Relaxed structures from a DFT study of the aqueous cleavage of the Si-N bond of Si(OH)3-NHSiH3 (a cluster model of silicon nitride) by water; 3 further explicit waters

They can include metastable forms and fragments. Learned potentials proposed many of the starting structures.

The reactants' complex (15 H, 1 N, 7 O and 2 Si atoms, singlet), relaxed in B3LYP-D4 in a continuum of water:
25
pbc="F F F"
O 1.207 -1.843 -0.04
Si 0.376 -1.21 1.215
O 0.5 -2.277 2.458
O -1.216 -0.994 0.913
N 1.062 0.299 1.694
Si 0.389 1.47 2.799
O -1.816 0.957 -0.884
O 1.072 -0.592 -2.437
O 0.791 1.746 -0.944
O -1.566 -0.682 -3.082
H 0.995 1.364 -0.065
H 0.21 -3.191 2.316
H -1.494 -0.284 0.28
H 2.086 0.292 1.696
H 1.224 2.693 2.738
H 0.354 0.994 4.208
H -0.997 1.779 2.379
H -1.811 -0.1 -2.323
H -2.476 1.639 -0.686
H 1.664 -0.86 -3.156
H 1.178 -1.402 -0.928
H 1.029 1.026 -1.569
H -0.935 1.413 -0.92
H -1.972 -1.539 -2.883
H 0.145 -0.7 -2.778

The products' complex (15 H, 1 N, 7 O and 2 Si atoms, singlet), relaxed in B3LYP-D4 in a continuum of water:
25
pbc="F F F"
O 1.061 1.529 0.632
Si -0.234 1.897 -0.297
O 0.179 2.376 -1.801
O -1.044 3.121 0.434
N -2.016 -0.595 1.878
Si -0.723 -1.591 2.514
O 2.275 -0.812 -0.018
O 0.163 -1.414 -1.694
O 1.319 0.469 -3.35
O -1.249 0.619 -0.429
H 1.546 0.685 0.434
H 0.639 1.722 -2.391
H -0.561 3.925 0.675
H -2.311 0.167 2.494
H 0.395 -0.691 2.874
H -0.312 -2.529 1.444
H -1.11 -2.38 3.714
H -2.858 -1.107 1.603
H 1.575 -1.215 -0.58
H -0.303 -2.235 -1.91
H 2.282 0.422 -3.244
H 2.363 -1.404 0.745
H 0.97 -0.32 -2.873
H -0.5 -0.812 -1.282
H -1.547 0.175 0.431

An intermediate (15 H, 1 N, 7 O and 2 Si atoms, singlet), relaxed in B3LYP-D4 in a continuum of water:
25
pbc="F F F"
O 1.473 -2.555 -1.744
Si 0.445 -1.466 -0.897
O 1.503 -1.189 0.346
O -0.797 -2.585 -0.781
N -0.958 -0.248 0.037
Si -1.755 -0.9 1.506
O 0.203 2.956 0.927
O 0.36 -0.288 -2.107
O 1.273 0.792 2.201
O 0.587 2.415 -1.718
H 2.41 -2.317 -1.73
H 1.347 -0.487 1.02
H -0.551 -3.46 -1.114
H -1.666 -0.067 -0.683
H -2.115 0.24 2.382
H -2.975 -1.613 1.08
H -0.823 -1.798 2.213
H -0.536 0.668 0.221
H -0.749 3.068 1.069
H -0.064 2.837 -2.299
H 0.883 -0.521 -2.889
H 0.862 1.608 1.817
H 0.857 0.671 3.068
H 0.304 2.794 -0.046
H 0.484 1.445 -1.878

An intermediate (15 H, 1 N, 7 O and 2 Si atoms, singlet), relaxed in B3LYP-D4 in a continuum of water:
25
pbc="F F F"
O 0.746 -0.288 -0.199
Si -0.755 -0.265 0.339
O -1.886 -1.368 -0.19
O -1.321 0.962 1.312
N -0.372 -1.491 1.84
Si 0.826 -2.769 1.385
O 1.964 2.042 -0.096
O 0.593 -0.065 -2.809
O -1.368 0.94 -1.167
O -0.292 3.35 -0.852
H 0.013 -0.955 2.629
H -2.427 -1.089 -0.942
H -1.253 0.854 2.27
H -1.241 -1.905 2.199
H 0.524 -3.256 0.029
H 0.647 -3.87 2.362
H 2.179 -2.202 1.517
H 2.643 2.044 -0.787
H 1.54 1.126 -0.137
H 0.452 -0.934 -3.214
H 0.781 -0.248 -1.836
H -0.884 0.654 -1.98
H -1.062 1.886 -1.022
H 0.585 2.989 -0.553
H -0.63 3.859 -0.099

An intermediate (15 H, 1 N, 7 O and 2 Si atoms, singlet), relaxed in B3LYP-D4 in a continuum of water:
25
pbc="F F F"
O 1.691 -0.212 -1.416
Si 0.078 -0.16 -1.023
O -1.019 -0.968 -1.975
O -0.442 0.783 0.206
N -0.091 1.37 -2.227
Si 0.468 2.964 -1.575
O -1.784 -2.154 1.567
O 1.69 -1.151 2.168
O 0.286 -1.706 0.057
O -0.611 -0.123 2.601
H 2.215 -0.941 -1.056
H -1.164 -1.905 -1.783
H -1.081 1.446 -2.492
H 0.394 1.146 -3.104
H 0.805 3.805 -2.746
H 1.663 2.745 -0.743
H -0.652 3.559 -0.823
H -2.632 -1.904 1.172
H -1.465 -1.335 2.09
H 1.856 -1.911 2.745
H 0.831 -0.712 2.514
H 0.944 -1.581 0.825
H -0.568 -1.983 0.534
H -0.897 0.478 3.303
H -0.516 0.449 1.177
